Relaxed surfaces of Tl2SrC2O6 (R-3m)

Miller indices refer to the conventional cell with roughly a = 5.6 Å, c = 20.7 Å. A slab's termination, or an adsorbate's site, needn't be the most stable one. Unless it was free, the lattice is the bulk crystal's, which may come from another functional.

A (0001) slab (4 C, 12 O, 2 Sr and 4 Tl atoms), relaxed in r2SCAN:
22
Lattice="5.5697 0 0 -2.7849 4.8235 0 0 0 26.8458" pbc="T T F"
Tl 0 0 7.771
O 2.785 0.321 8.636
C 2.785 1.608 8.643
O 1.67 2.251 8.636
O 3.9 2.251 8.636
Sr 0 3.216 10.151
C 0 0 11.694
O 0 1.288 11.695
O -1.669 4.179 11.695
O 1.669 4.179 11.695
Tl 2.785 1.608 12.605
Tl 0 3.216 14.241
C 0 0 15.152
O 1.116 0.644 15.15
O 4.454 0.644 15.15
O 2.785 3.535 15.15
Sr 2.785 1.608 16.695
O -1.115 2.572 18.21
O 1.115 2.572 18.21
C 0 3.216 18.203
O 0 4.503 18.21
Tl 0 0 19.075
